Relaxed structures: InAs/In0.25Al0.625Ga0.125As0.375Sb0.625 on InP(001)

Each layer is strained to the substrate's lattice, and an alloy is one quasirandom cell.

Bulk In0.25Al0.625Ga0.125As0.375Sb0.625, strained in its (001) plane (10 Al, 6 As, 2 Ga, 4 In and 10 Sb atoms), relaxed in r2SCAN+rVV10:
32
Lattice="8.3226 0 0 0 8.3226 0 0 0 12.4593" pbc="T T T"
Al 4.235 0.116 0.667
Ga 4.242 4.066 0.681
Al 8.264 4.181 0.777
Al 8.248 8.298 0.786
Sb 2.125 0.039 2.203
Sb 2.128 4.115 2.225
Sb 6.185 0.017 2.411
Sb 6.209 4.135 2.418
Ga 6.222 2.066 4.036
In 2.236 6.25 3.973
Al 6.104 6.245 3.962
In 2.1 2.06 4.091
As 8.192 1.987 5.501
Sb 8.225 6.325 5.472
As 4.295 2.079 5.582
As 4.305 6.24 5.597
Al 4.301 0.004 6.957
Al 4.308 4.156 6.954
Al 8.16 0.101 7.053
In 8.191 4.07 7.061
Sb 2.096 8.291 8.419
Sb 2.199 4.201 8.51
As 6.192 0.038 8.552
As 6.101 4.133 8.629
Al 6.204 6.255 9.911
Al 6.125 2.075 10.016
Al 2.092 6.269 10.089
In 2.193 2.056 10.222
Sb 8.255 6.242 11.587
Sb 4.211 6.252 11.636
As 4.33 2.081 11.691
Sb 8.178 2.076 11.679

A superlattice of the two layers (14 Al, 33 As, 4 Ga, 30 In and 15 Sb atoms), relaxed in r2SCAN:
96
Lattice="8.3226 0 0 0 8.3226 0 0 0 37.6143" pbc="T T T"
In 4.196 0.022 0.749
In 8.305 0.068 0.817
In 4.193 4.143 0.755
In 8.303 4.1 0.825
As 2.107 0.021 2.332
As 2.106 4.141 2.338
As 6.23 0.013 2.391
As 6.228 4.149 2.396
In 2.106 2.079 3.944
In 2.087 6.243 3.903
In 6.229 2.08 3.979
In 6.244 6.243 3.951
As 0.016 2.08 5.517
As 0.018 6.242 5.507
As 4.152 6.242 5.513
As 4.157 2.081 5.553
In 0.008 4.163 7.095
In 4.159 4.172 7.109
In 0.008 8.32 7.094
In 4.159 8.311 7.108
As 2.08 4.163 8.684
As 6.248 4.163 8.677
As 2.08 8.32 8.682
As 6.247 8.319 8.675
In 2.081 2.079 10.258
In 6.243 2.079 10.256
In 2.083 6.242 10.26
In 6.242 6.242 10.259
As 0.002 2.075 11.838
As 4.16 2.077 11.838
As 0.002 6.244 11.83
As 4.16 6.242 11.841
In 0.006 4.165 13.403
In 4.153 4.158 13.417
In 0.006 8.315 13.416
In 4.154 8.321 13.423
As 2.071 4.166 14.999
As 6.248 4.165 14.973
As 2.076 8.311 15.012
As 6.245 8.312 14.987
In 6.26 2.084 16.538
In 2.058 2.083 16.573
In 2.081 6.231 16.602
In 6.235 6.23 16.563
As 4.175 2.088 18.112
As 8.303 2.076 18.185
As 4.178 6.218 18.183
As 8.299 6.236 18.187
Al 4.184 0.023 19.458
Ga 4.186 4.116 19.533
Al 8.292 4.156 19.53
Al 8.288 8.317 19.535
Sb 2.11 0.019 21.028
Sb 6.197 0.019 21.141
Sb 2.089 4.131 21.07
Sb 6.228 4.13 21.176
Al 6.127 6.251 22.713
Ga 6.218 2.057 22.793
In 2.218 6.254 22.809
In 2.098 2.053 22.893
As 8.179 1.983 24.282
Sb 8.204 6.328 24.281
As 4.303 2.078 24.359
As 4.33 6.242 24.364
Al 4.306 0.003 25.731
Al 4.312 4.158 25.728
Al 8.153 0.106 25.843
In 8.186 4.063 25.852
Sb 2.099 8.295 27.196
As 6.186 0.04 27.332
Sb 2.206 4.2 27.293
As 6.094 4.133 27.412
Al 6.199 6.26 28.684
Al 6.123 2.073 28.79
Al 2.099 6.274 28.868
In 2.2 2.053 29.011
Sb 8.249 6.25 30.35
Sb 4.219 6.266 30.419
As 4.345 2.07 30.475
Sb 8.168 2.079 30.451
Al 4.256 0.12 31.935
Ga 4.263 4.069 31.903
Al 8.243 4.191 31.996
Al 8.227 8.299 32.013
Sb 2.106 0.055 33.413
Sb 2.125 4.113 33.394
Sb 6.206 0.016 33.701
Sb 6.21 4.153 33.67
In 2.233 6.239 35.133
In 2.062 2.089 35.282
Ga 6.246 2.09 35.311
Al 6.113 6.238 35.263
Sb 8.285 6.241 36.713
As 4.245 2.085 36.75
As 8.227 2.09 36.777
As 4.237 6.242 36.797
